Relaxed structures: Fm-3m Pb(100) on Fm-3m Cu(100)

1 cell of Pb(100) on 2 of Cu(100), with [01-1] along [001]; the film is strained by +1.7% and +1.7% in the plane and −3.0% along its normal. The learned potential PET-MAD placed the film on the substrate, for up to three pairs of terminations. DFT then relaxed up to 6 Å on each side of the interface, with the rest of the substrate held and the rest of the film rigid, and the same atoms of each slab alone.

The interface (Cu14Pb5), relaxed in r2SCAN+rVV10:
19
Lattice="2.5239 2.5239 0 -2.5239 2.5239 0 0 0 35.84" pbc="T T F"
Cu 0 2.523 6.798
Cu 0 5.047 6.798
Cu -1.263 3.784 8.515
Cu 1.261 3.784 8.515
Cu 0.001 0.001 10.293
Cu 0.001 2.525 10.293
Cu -1.262 1.262 12.047
Cu 1.262 1.262 12.047
Cu 0 0 13.808
Cu 0 2.524 13.808
Cu -1.263 1.262 15.57
Cu 1.261 1.262 15.582
Cu -0.002 2.524 17.34
Cu 2.523 2.524 17.34
Pb 1.257 1.265 19.545
Pb 1.247 3.795 21.957
Pb 1.248 1.27 24.337
Pb 1.249 3.796 26.83
Pb 1.253 1.268 29.13

The strained slab of Fm-3m Pb(100) alone (Pb5), relaxed in r2SCAN+rVV10:
5
Lattice="2.5239 2.5239 0 -2.5239 2.5239 0 0 0 23.04" pbc="T T F"
Pb 1.247 1.272 6.758
Pb 1.247 3.796 8.944
Pb 1.246 1.271 11.513
Pb 1.247 3.796 14.007
Pb 1.25 1.269 16.306
